Relaxed structures from a DFT study of W substituting for Al at the Σ5 (210)[001] symmetric tilt grain boundary in L12 Al3Sc

They can include metastable forms and reference structures, such as a clean host or a free molecule. Learned potentials proposed many of the starting structures, and made any amorphous part.

A periodic cell (Al125Sc42W), relaxed in r2SCAN with the first 24 atoms held:
168
Lattice="12.2598 0 0 0 9.1379 0 0 0 26.415" pbc="T T T"
Al 2.043 1.541 0.216
Al 6.13 1.541 0.216
Al 10.217 1.541 0.216
Sc 0 8.482 0.871
Sc 4.087 8.482 0.871
Sc 8.173 8.482 0.871
Al 2.043 4.019 1.262
Al 6.13 4.019 1.262
Al 10.217 4.019 1.262
Al 0 2.273 1.929
Al 4.087 2.273 1.929
Al 8.173 2.273 1.929
Al 0 6.841 24.487
Al 4.087 6.841 24.487
Al 8.173 6.841 24.487
Al 2.043 8.588 25.153
Al 6.13 8.588 25.153
Al 10.217 8.588 25.153
Sc 0 3.913 25.544
Sc 4.087 3.913 25.544
Sc 8.173 3.913 25.544
Al 2.043 6.11 26.199
Al 6.13 6.11 26.199
Al 10.217 6.11 26.199
Al 2.044 6.921 2.259
Al 6.132 6.923 2.26
Al 10.217 6.923 2.259
Al 2.043 0.46 2.865
Al 6.132 0.461 2.865
Al 10.215 0.46 2.866
Sc -0.001 5.025 2.977
Sc 4.088 5.025 2.977
Sc 8.173 5.026 2.98
Al 0 7.792 3.835
Al 4.084 7.792 3.836
Al 8.173 7.794 3.836
Al 2.041 3.197 3.888
Al 6.129 3.198 3.887
Al 10.214 3.199 3.887
Sc 4.087 1.383 4.751
Sc 8.172 1.385 4.755
Sc 12.255 1.383 4.751
Al 2.042 5.922 4.821
Al 6.129 5.925 4.822
Al 10.215 5.927 4.821
Al 4.087 4.107 5.71
Al 8.171 4.111 5.719
Al 12.256 4.107 5.71
Al 2.042 8.683 5.657
Al 6.128 8.686 5.665
Al 10.214 8.686 5.666
Al 2.042 2.278 6.608
Al 6.13 2.284 6.612
Al 10.213 2.284 6.614
Sc 12.258 6.849 6.617
Sc 4.086 6.85 6.617
Sc 8.172 6.856 6.614
Al 0.006 0.457 7.519
Al 4.077 0.457 7.519
Al 8.172 0.461 7.525
Al 2.042 5.016 7.572
Al 6.13 5.024 7.571
Al 10.214 5.024 7.571
Al 2.041 7.797 8.406
Al 6.129 7.791 8.418
Al 10.214 7.792 8.419
Sc 0 3.184 8.452
Sc 4.084 3.182 8.451
Sc 8.171 3.188 8.483
Al 2.043 1.38 9.332
Al 6.116 1.381 9.335
Al 10.228 1.381 9.336
Al 0.007 5.899 9.398
Al 4.076 5.899 9.398
Al 8.17 5.927 9.394
Sc 0.017 8.691 10.273
Sc 4.065 8.691 10.271
Sc 8.17 8.706 10.286
Al 6.108 4.104 10.359
Al 10.233 4.103 10.36
Al 2.041 4.058 10.466
Al 2.04 6.774 10.938
Al 6.122 6.786 10.965
Al 10.217 6.783 10.963
Al 8.17 2.335 11.307
Al 0.069 2.377 11.367
Al 4.013 2.377 11.362
Al 6.096 0.64 11.944
Al 10.247 0.642 11.945
Al 2.044 0.766 11.999
Sc 8.171 5.226 12.335
Sc 0.02 5.257 12.366
Sc 4.063 5.257 12.367
Al 6.092 3.09 13.046
Al 10.243 3.09 13.047
W 2.042 3.175 13.039
Al 2.043 7.725 13.364
Al 6.154 7.691 13.408
Al 10.187 7.69 13.406
Sc 0.008 0.771 14.071
Sc 4.075 0.768 14.073
Sc 8.171 0.759 14.063
Al 2.043 5.27 14.427
Al 6.144 5.238 14.457
Al 10.2 5.239 14.457
Al 8.171 6.943 15.135
Al 4.086 6.955 15.11
Al 12.257 6.955 15.109
Al 2.042 2.245 15.406
Al 6.132 2.237 15.493
Al 10.214 2.236 15.493
Sc 0.016 4.146 16.073
Sc 4.069 4.146 16.073
Al 2.044 8.739 16.068
Al 6.128 8.721 16.068
Al 10.219 8.721 16.068
Sc 8.174 4.163 16.161
Al 0.013 1.39 17.033
Al 4.072 1.39 17.033
Al 8.172 1.381 17.041
Al 2.043 5.983 17.05
Al 6.124 5.978 17.077
Al 10.223 5.978 17.077
Al 2.042 3.241 17.969
Al 6.123 3.252 18.007
Al 10.224 3.253 18.008
Sc 0.003 7.791 17.952
Sc 4.082 7.79 17.952
Sc 8.172 7.789 17.959
Al 6.124 0.489 18.848
Al 10.221 0.489 18.848
Al 2.043 0.484 18.859
Al 0.011 5.051 18.875
Al 4.073 5.051 18.874
Al 8.172 5.055 18.898
Sc 0.003 2.315 19.808
Sc 4.082 2.314 19.808
Sc 8.173 2.313 19.808
Al 2.042 6.875 19.799
Al 6.124 6.877 19.8
Al 10.22 6.878 19.8
Al 2.042 4.139 20.748
Al 0 8.704 20.705
Al 4.085 8.703 20.705
Al 8.174 8.706 20.706
Al 6.126 4.138 20.754
Al 10.217 4.138 20.754
Al 2.042 1.379 21.599
Al 6.129 1.377 21.599
Al 10.216 1.377 21.599
Sc 0.001 5.969 21.656
Sc 4.083 5.969 21.655
Sc 8.172 5.971 21.655
Al 2.042 7.782 22.528
Al 6.128 7.782 22.528
Al 10.216 7.782 22.528
Al 0 3.24 22.582
Al 4.086 3.24 22.582
Al 8.172 3.239 22.582
Sc 0 0.469 23.442
Sc 4.087 0.468 23.442
Sc 8.173 0.466 23.444
Al 2.042 5.039 23.547
Al 6.127 5.037 23.548
Al 10.215 5.039 23.547
Al 2.043 2.366 24.16
Al 6.129 2.366 24.159
Al 10.216 2.366 24.158

A periodic cell (Al125Sc42W), relaxed in r2SCAN with the first 24 atoms held:
168
Lattice="12.2598 0 0 0 9.1379 0 0 0 26.415" pbc="T T T"
Al 2.043 1.541 0.216
Al 6.13 1.541 0.216
Al 10.217 1.541 0.216
Sc 0 8.482 0.871
Sc 4.087 8.482 0.871
Sc 8.173 8.482 0.871
Al 2.043 4.019 1.262
Al 6.13 4.019 1.262
Al 10.217 4.019 1.262
Al 0 2.273 1.929
Al 4.087 2.273 1.929
Al 8.173 2.273 1.929
Al 0 6.841 24.487
Al 4.087 6.841 24.487
Al 8.173 6.841 24.487
Al 2.043 8.588 25.153
Al 6.13 8.588 25.153
Al 10.217 8.588 25.153
Sc 0 3.913 25.544
Sc 4.087 3.913 25.544
Sc 8.173 3.913 25.544
Al 2.043 6.11 26.199
Al 6.13 6.11 26.199
Al 10.217 6.11 26.199
Al 2.044 6.939 2.251
Al 6.131 6.94 2.254
Al 10.217 6.94 2.254
Al 2.043 0.477 2.862
Al 6.131 0.48 2.861
Al 10.215 0.48 2.861
Sc 4.089 5.046 2.964
Sc 8.173 5.045 2.963
Sc 12.256 5.046 2.965
Al -0.001 7.819 3.826
Al 4.086 7.819 3.826
Al 8.172 7.818 3.828
Al 2.041 3.228 3.884
Al 6.129 3.227 3.885
Al 10.212 3.226 3.885
Sc 0 1.418 4.745
Sc 4.083 1.419 4.746
Sc 8.17 1.415 4.751
Al 2.042 5.958 4.806
Al 6.131 5.956 4.811
Al 10.212 5.957 4.811
Al 2.042 8.723 5.638
Al 6.126 8.723 5.65
Al 8.17 4.149 5.707
Al 4.085 4.15 5.706
Al 12.257 4.15 5.705
Al 10.216 8.724 5.65
Al 2.042 2.327 6.617
Al 6.125 2.331 6.609
Al 10.216 2.329 6.608
Sc 4.085 6.902 6.6
Sc 8.171 6.899 6.599
Sc 12.258 6.902 6.6
Al 0.016 0.521 7.501
Al 4.067 0.521 7.502
Al 8.17 0.506 7.504
Al 2.042 5.077 7.548
Al 6.128 5.07 7.56
Al 10.215 5.07 7.56
Al 2.041 7.839 8.381
Al 6.133 7.827 8.387
Al 10.209 7.828 8.387
Sc 8.171 3.232 8.464
Sc 0.005 3.254 8.458
Sc 4.076 3.252 8.46
Al 6.129 1.442 9.337
Al 10.213 1.444 9.338
Al 2.04 1.439 9.415
Al 0.022 5.982 9.386
Al 4.059 5.982 9.387
Al 8.17 5.953 9.376
Sc 4.103 8.749 10.218
Sc 8.17 8.726 10.233
Sc 12.236 8.748 10.217
Al 6.11 4.134 10.353
Al 10.23 4.134 10.353
Al 2.039 4.216 10.351
Al 6.127 6.812 10.94
Al 10.21 6.811 10.939
Al 2.04 6.981 10.996
Al 0.057 2.287 11.302
Al 4.022 2.286 11.306
Al 8.17 2.337 11.286
Al 6.132 0.579 11.944
Al 10.209 0.582 11.946
W 2.039 0.471 11.96
Sc 8.171 5.242 12.332
Sc 4.089 5.282 12.333
Sc 12.254 5.282 12.332
Al 2.035 2.987 12.918
Al 6.085 3.043 12.979
Al 10.252 3.045 12.977
Al 6.149 7.587 13.418
Al 10.195 7.588 13.418
Al 2.043 7.572 13.516
Sc 0.019 0.589 14.034
Sc 4.067 0.59 14.033
Sc 8.17 0.648 14.072
Al 2.044 5.078 14.443
Al 6.136 5.114 14.474
Al 10.211 5.113 14.473
Al 8.171 6.846 15.137
Al 4.088 6.821 15.152
Al 12.256 6.821 15.15
Al 2.044 2.172 15.422
Al 6.122 2.18 15.446
Al 10.223 2.18 15.445
Al 2.044 8.625 16.105
Al 6.132 8.649 16.071
Al 10.216 8.649 16.07
Sc 0 4.069 16.17
Sc 4.086 4.07 16.171
Sc 8.172 4.088 16.182
Al 0.006 1.301 17.014
Al 4.08 1.301 17.015
Al 8.172 1.315 17.029
Al 2.043 5.895 17.088
Al 6.13 5.908 17.093
Al 10.217 5.907 17.094
Al 2.042 3.177 18.009
Al 6.129 3.177 18.011
Al 10.217 3.176 18.011
Sc 4.09 7.717 17.965
Sc 8.172 7.721 17.957
Sc 12.255 7.716 17.964
Al 2.042 0.413 18.861
Al 6.13 0.427 18.851
Al 10.215 0.426 18.852
Al 0.004 4.991 18.911
Al 4.08 4.991 18.912
Al 8.172 4.999 18.914
Sc 0.001 2.254 19.808
Sc 4.084 2.255 19.809
Sc 8.172 2.262 19.808
Al 2.042 6.818 19.815
Al 6.129 6.827 19.812
Al 10.215 6.827 19.812
Al -0.001 8.655 20.706
Al 4.086 8.654 20.706
Al 8.173 8.662 20.706
Al 2.042 4.091 20.762
Al 6.128 4.092 20.765
Al 10.216 4.091 20.765
Al 2.042 1.338 21.6
Al 6.13 1.339 21.6
Al 10.215 1.338 21.599
Sc 4.087 5.932 21.672
Sc 8.172 5.936 21.668
Sc 12.256 5.933 21.671
Al 2.041 7.75 22.532
Al 6.129 7.752 22.534
Al 10.213 7.752 22.534
Al 0 3.207 22.585
Al 4.085 3.207 22.586
Al 8.172 3.209 22.587
Sc -0.001 0.443 23.431
Sc 4.085 0.443 23.432
Sc 8.173 0.445 23.436
Al 2.039 5.015 23.554
Al 6.127 5.016 23.554
Al 10.212 5.017 23.555
Al 2.042 2.342 24.16
Al 6.129 2.344 24.16
Al 10.216 2.344 24.16

A slab (Al125Sc42W), relaxed in r2SCAN with the first 24 atoms held:
168
Lattice="12.2598 0 0 0 9.1379 0 0 0 38.92" pbc="T T F"
Al 0.001 6.84 17.536
Al 4.088 6.84 17.536
Al 8.174 6.84 17.536
Al 2.044 8.568 18.208
Al 6.131 8.568 18.208
Al 10.217 8.568 18.208
Sc 0.001 3.914 18.576
Sc 4.088 3.914 18.576
Sc 8.174 3.914 18.576
Al 2.044 6.105 19.265
Al 6.131 6.105 19.265
Al 10.217 6.105 19.265
Al 2.044 1.536 19.653
Al 6.131 1.536 19.653
Al 10.217 1.536 19.653
Sc 0.001 8.483 20.342
Sc 4.088 8.483 20.342
Sc 8.174 8.483 20.342
Al 2.044 3.999 20.71
Al 6.131 3.999 20.71
Al 10.217 3.999 20.71
Al 0.001 2.271 21.382
Al 4.088 2.271 21.382
Al 8.174 2.271 21.382
Al 2.037 7.72 6.491
Al 6.124 7.72 6.491
Al 10.211 7.72 6.491
Sc 4.082 0.464 7.272
Sc 8.169 0.464 7.272
Sc 12.255 0.464 7.272
Al 2.037 5.133 7.479
Al 6.124 5.133 7.479
Al 10.21 5.133 7.478
Al 4.082 6.811 8.111
Al 8.168 6.811 8.111
Al 12.255 6.811 8.111
Al 2.041 2.31 8.267
Al 6.127 2.31 8.267
Al 10.214 2.31 8.267
Al 2.039 8.658 9.119
Al 6.126 8.658 9.119
Al 10.213 8.658 9.119
Sc 4.082 4.13 9.238
Sc 8.169 4.13 9.238
Sc 12.256 4.13 9.238
Al 4.083 1.379 10.036
Al 8.17 1.379 10.036
Al 12.256 1.379 10.036
Al 2.039 5.966 10.127
Al 6.126 5.966 10.127
Al 10.212 5.966 10.127
Al 2.04 3.199 11.014
Al 6.127 3.199 11.014
Al 10.213 3.199 11.014
Sc 4.083 7.789 11.017
Sc 8.169 7.789 11.017
Sc 12.256 7.789 11.017
Al 2.04 0.477 11.905
Al 6.127 0.477 11.905
Al 10.214 0.477 11.905
Al 4.083 5.046 11.951
Al 8.169 5.046 11.951
Al 12.256 5.046 11.951
Sc 4.084 2.299 12.838
Sc 8.17 2.299 12.838
Sc 12.257 2.3 12.838
Al 2.041 6.866 12.858
Al 6.127 6.867 12.858
Al 10.214 6.866 12.858
Al 2.041 4.129 13.798
Al 6.128 4.129 13.799
Al 10.214 4.129 13.798
Al 4.083 8.696 13.765
Al 8.17 8.696 13.765
Al 12.257 8.696 13.765
Al 2.04 1.37 14.644
Al 6.127 1.369 14.644
Al 10.213 1.37 14.644
Sc 4.084 5.965 14.72
Sc 8.171 5.965 14.72
Sc 12.257 5.964 14.721
Al -0.001 3.232 15.618
Al 4.086 3.232 15.618
Al 8.172 3.232 15.618
Al 2.041 7.781 15.586
Al 6.127 7.781 15.586
Al 10.214 7.781 15.586
Sc 0 0.467 16.506
Sc 4.086 0.467 16.507
Sc 8.173 0.467 16.506
Al 2.042 5.037 16.596
Al 6.128 5.037 16.596
Al 10.215 5.037 16.596
Al 2.043 2.369 17.192
Al 6.13 2.369 17.192
Al 10.216 2.369 17.192
Al 2.044 6.939 21.724
Al 6.13 6.939 21.726
Al 10.216 6.939 21.724
Al 2.045 0.47 22.319
Al 6.129 0.468 22.328
Al 10.214 0.469 22.32
Sc 0 5.038 22.414
Sc 4.089 5.037 22.412
Sc 8.172 5.036 22.413
Al 2.044 3.213 23.333
Al 6.128 3.212 23.336
Al 10.213 3.212 23.333
Al -0.001 7.805 23.29
Al 4.087 7.802 23.299
Al 8.172 7.803 23.3
Sc 4.082 1.395 24.208
Sc 8.176 1.396 24.208
Sc 12.258 1.397 24.188
Al 2.045 5.94 24.271
Al 6.129 5.941 24.278
Al 10.214 5.94 24.271
Al 2.041 8.695 25.11
Al 6.129 8.7 25.131
Al 10.216 8.695 25.11
Al 4.087 4.128 25.156
Al 8.171 4.127 25.156
Al 12.259 4.127 25.152
Al 2.042 2.29 26.069
Al 6.128 2.299 26.061
Al 10.214 2.292 26.069
Sc 4.082 6.869 26.08
Sc 8.175 6.868 26.08
Sc 12.258 6.879 26.058
Al 12.258 0.478 26.944
Al 4.088 0.473 26.974
Al 8.167 0.474 26.974
Al 6.13 5.041 27.005
Al 2.046 5.053 27.019
Al 10.213 5.052 27.019
Sc 4.095 3.213 27.901
Sc 8.16 3.214 27.901
Sc 12.258 3.228 27.879
Al 2.045 7.79 27.894
Al 6.128 7.759 27.918
Al 10.212 7.789 27.894
Al 1.986 1.442 28.848
Al 6.128 1.381 28.802
Al 10.269 1.442 28.846
Al 12.258 5.961 28.847
Al 4.091 5.94 28.879
Al 8.164 5.94 28.879
Sc 4.066 8.696 29.694
Sc 8.19 8.696 29.694
Sc 12.257 8.681 29.681
Al 1.991 4.064 29.777
Al 6.128 4.077 29.808
Al 10.266 4.063 29.778
Al 10.199 6.849 30.634
Al 2.056 6.85 30.634
W 12.258 2.28 30.724
Al 6.128 6.874 30.657
Al 4.097 2.234 30.791
Al 8.158 2.235 30.793
Al 1.962 0.603 31.391
Al 6.128 0.566 31.442
Al 10.293 0.605 31.389
Sc 4.091 5.018 31.634
Sc 8.162 5.018 31.636
Sc 12.259 5.05 31.647
Al 1.987 3.131 32.281
Al 10.269 3.133 32.282
Al 6.125 3.13 32.405

A slab (Al125Sc42W), relaxed in r2SCAN with the first 24 atoms held:
168
Lattice="12.2598 0 0 0 9.1379 0 0 0 38.92" pbc="T T F"
Al 0.001 6.84 17.536
Al 4.088 6.84 17.536
Al 8.174 6.84 17.536
Al 2.044 8.568 18.208
Al 6.131 8.568 18.208
Al 10.217 8.568 18.208
Sc 0.001 3.914 18.576
Sc 4.088 3.914 18.576
Sc 8.174 3.914 18.576
Al 2.044 6.105 19.265
Al 6.131 6.105 19.265
Al 10.217 6.105 19.265
Al 2.044 1.536 19.653
Al 6.131 1.536 19.653
Al 10.217 1.536 19.653
Sc 0.001 8.483 20.342
Sc 4.088 8.483 20.342
Sc 8.174 8.483 20.342
Al 2.044 3.999 20.71
Al 6.131 3.999 20.71
Al 10.217 3.999 20.71
Al 0.001 2.271 21.382
Al 4.088 2.271 21.382
Al 8.174 2.271 21.382
Al 2.039 7.723 6.492
Al 6.126 7.723 6.491
Al 10.212 7.723 6.491
Sc 4.084 0.467 7.273
Sc 8.17 0.467 7.273
Sc 12.257 0.467 7.273
Al 2.038 5.136 7.479
Al 6.125 5.136 7.479
Al 10.211 5.137 7.479
Al 4.083 6.814 8.112
Al 8.17 6.814 8.112
Al 12.257 6.814 8.111
Al 2.042 2.313 8.267
Al 6.129 2.313 8.267
Al 10.215 2.313 8.267
Al 2.041 8.661 9.119
Al 6.127 8.661 9.119
Al 10.214 8.661 9.119
Sc 4.084 4.133 9.238
Sc 8.171 4.133 9.239
Sc 12.257 4.133 9.238
Al 4.084 1.381 10.037
Al 8.171 1.381 10.037
Al 12.257 1.381 10.037
Al 2.04 5.969 10.127
Al 6.127 5.969 10.127
Al 10.213 5.969 10.127
Al 2.041 3.202 11.014
Al 6.128 3.202 11.014
Al 10.214 3.202 11.014
Sc 4.084 7.792 11.018
Sc 8.171 7.792 11.018
Sc 12.257 7.792 11.018
Al 2.042 0.479 11.906
Al 6.128 0.479 11.906
Al 10.215 0.48 11.906
Al 4.084 5.049 11.952
Al 8.171 5.049 11.952
Al 12.257 5.049 11.952
Sc 4.085 2.302 12.838
Sc 8.171 2.302 12.838
Sc 12.258 2.302 12.838
Al 2.042 6.869 12.859
Al 6.128 6.868 12.859
Al 10.215 6.868 12.859
Al 2.042 4.131 13.799
Al 6.128 4.131 13.799
Al 10.215 4.131 13.799
Al 4.084 8.698 13.766
Al 8.171 8.698 13.766
Al 12.258 8.698 13.766
Al 2.041 1.372 14.645
Al 6.128 1.372 14.645
Al 10.214 1.371 14.645
Sc 4.085 5.966 14.721
Sc 8.171 5.966 14.72
Sc 12.258 5.966 14.721
Al 0 3.233 15.618
Al 4.086 3.233 15.618
Al 8.173 3.233 15.618
Al 2.041 7.782 15.587
Al 6.128 7.783 15.586
Al 10.214 7.783 15.586
Sc 0 0.468 16.508
Sc 4.087 0.468 16.508
Sc 8.173 0.468 16.507
Al 2.043 5.038 16.597
Al 6.13 5.038 16.596
Al 10.215 5.038 16.596
Al 2.044 2.371 17.192
Al 6.131 2.371 17.192
Al 10.217 2.371 17.192
Al 2.043 6.936 21.726
Al 6.128 6.936 21.727
Al 10.217 6.937 21.727
Al 2.042 0.466 22.316
Al 6.129 0.467 22.321
Al 10.215 0.468 22.32
Sc 0.002 5.035 22.422
Sc 4.084 5.035 22.422
Sc 8.173 5.032 22.411
Al 2.041 3.204 23.327
Al 6.125 3.211 23.334
Al 10.216 3.211 23.334
Al 4.087 7.802 23.294
Al 8.172 7.801 23.299
Al 12.257 7.802 23.294
Sc 0 1.395 24.197
Sc 4.082 1.395 24.197
Sc 8.171 1.397 24.194
Al 2.041 5.938 24.285
Al 6.129 5.938 24.275
Al 10.213 5.939 24.275
Al 2.041 8.691 25.107
Al 6.129 8.699 25.116
Al 10.213 8.7 25.116
Al 0.011 4.128 25.167
Al 4.069 4.128 25.167
Al 8.171 4.127 25.154
Al 2.041 2.287 26.059
Al 6.13 2.291 26.054
Al 10.212 2.291 26.054
Sc 4.083 6.873 26.07
Sc 8.17 6.867 26.082
Sc 12.257 6.874 26.07
Al 0.006 0.474 26.966
Al 4.074 0.474 26.966
Al 8.169 0.472 26.965
Al 6.126 5.052 27.02
Al 10.216 5.051 27.019
Al 2.04 5.04 27.145
Sc 4.1 3.207 27.902
Sc 8.169 3.217 27.892
Sc 12.24 3.207 27.903
Al 2.04 7.779 27.884
Al 6.121 7.758 27.899
Al 10.219 7.757 27.9
Al 6.135 1.385 28.787
Al 10.203 1.385 28.788
Al 2.039 1.465 28.852
Al 0.041 5.897 28.892
Al 4.039 5.897 28.893
Al 8.169 5.936 28.878
Sc 4.08 8.685 29.672
Sc 8.169 8.686 29.675
Sc 12.258 8.683 29.672
W 2.038 4.09 29.829
Al 6.141 4.077 29.791
Al 10.195 4.079 29.791
Al 2.041 6.773 30.479
Al 6.107 6.861 30.626
Al 10.23 6.862 30.626
Al 0.025 2.275 30.738
Al 4.052 2.276 30.737
Al 8.169 2.233 30.808
Al 6.113 0.577 31.432
Al 10.221 0.576 31.43
Al 2.039 0.55 31.46
Sc 0.008 5.01 31.644
Sc 4.067 5.009 31.645
Sc 8.169 5.021 31.647
Al 2.035 3.047 32.392
Al 6.103 3.128 32.415
Al 10.234 3.127 32.414
